Relaxed structures: Fm-3m Pd(110) on R-3m NaInSe2(10-14)

3 cells of Pd(110) on 1 of NaInSe2(10-14), with [001] along [1-210]; the film is strained by +2.1% and +0.2% in the plane and −1.0% along its normal. The learned potential PET-MAD placed the film on the substrate, for up to three pairs of terminations. DFT then relaxed up to 6 Å on each side of the interface, with the rest of the substrate held and the rest of the film rigid, and the same atoms of each slab alone.

The interface (In8Na8Pd27Se16), relaxed in r2SCAN+rVV10:
59
Lattice="3.9795 0 0 0 8.2879 0 0 0 48" pbc="T T F"
Se 0.006 5.413 7.443
Na 1.995 3.137 7.656
Se 3.978 0.827 7.772
In 1.994 7.156 7.941
In 0.001 0.967 10.534
Na 0 5.081 10.475
Se 1.99 2.865 10.64
Se 1.989 7.309 10.591
Se 0 0.954 13.322
In 1.99 2.878 13.421
Na 1.99 7.022 13.421
Se 0 4.801 13.52
Se 1.99 2.865 16.191
Na 0 0.645 16.289
In 0 4.789 16.289
Se 1.99 6.712 16.388
Se 0 4.776 19.059
Na 1.99 2.556 19.157
In 1.99 6.699 19.157
Se 0 0.335 19.256
Se 1.99 6.687 21.927
In 0 0.322 22.026
Na 0 4.466 22.026
Se 1.99 2.246 22.124
Se 3.976 0.298 24.813
Na 1.985 6.351 24.785
In 1.985 2.215 24.863
Se 3.973 4.094 25.085
Se 1.979 6.174 27.601
Se 1.982 2.172 27.749
In 3.965 4.27 27.915
Na 3.968 8.28 27.928
Pd 1.969 3.846 29.729
Pd 1.971 1.073 29.954
Pd 1.97 6.618 29.968
Pd 3.959 5.215 31.142
Pd 3.959 2.478 31.171
Pd 3.96 7.996 31.225
Pd 1.969 3.858 32.514
Pd 1.968 1.089 32.592
Pd 1.969 6.619 32.574
Pd 3.958 2.492 33.908
Pd 3.958 5.239 33.897
Pd 3.958 8.006 33.939
Pd 1.968 1.108 35.282
Pd 1.968 3.871 35.282
Pd 1.968 6.633 35.282
Pd 3.959 2.489 36.61
Pd 3.959 5.252 36.61
Pd 3.959 8.014 36.61
Pd 1.97 1.11 37.96
Pd 1.97 3.872 37.96
Pd 1.97 6.635 37.96
Pd 3.961 2.488 39.363
Pd 3.961 5.251 39.363
Pd 3.961 8.013 39.363
Pd 1.972 1.105 40.598
Pd 1.972 3.867 40.598
Pd 1.972 6.63 40.598

The strained slab of Fm-3m Pd(110) alone (Pd27), relaxed in r2SCAN+rVV10:
27
Lattice="3.9795 0 0 0 8.2879 0 0 0 24" pbc="T T F"
Pd 1.96 1.117 6.683
Pd 1.96 3.881 6.683
Pd 1.96 6.643 6.684
Pd 3.95 2.496 7.895
Pd 3.95 5.258 7.896
Pd 3.95 8.021 7.895
Pd 1.96 1.108 9.308
Pd 1.96 3.871 9.309
Pd 1.96 6.634 9.309
Pd 3.949 2.487 10.655
Pd 3.949 5.25 10.656
Pd 3.949 8.013 10.655
Pd 1.959 1.107 12.01
Pd 1.959 3.87 12.01
Pd 1.959 6.633 12.01
Pd 3.95 2.488 13.337
Pd 3.95 5.251 13.337
Pd 3.95 8.014 13.337
Pd 1.961 1.109 14.688
Pd 1.961 3.872 14.688
Pd 1.961 6.634 14.688
Pd 3.952 2.487 16.091
Pd 3.952 5.25 16.091
Pd 3.952 8.013 16.091
Pd 1.963 1.104 17.326
Pd 1.963 3.867 17.326
Pd 1.963 6.629 17.326
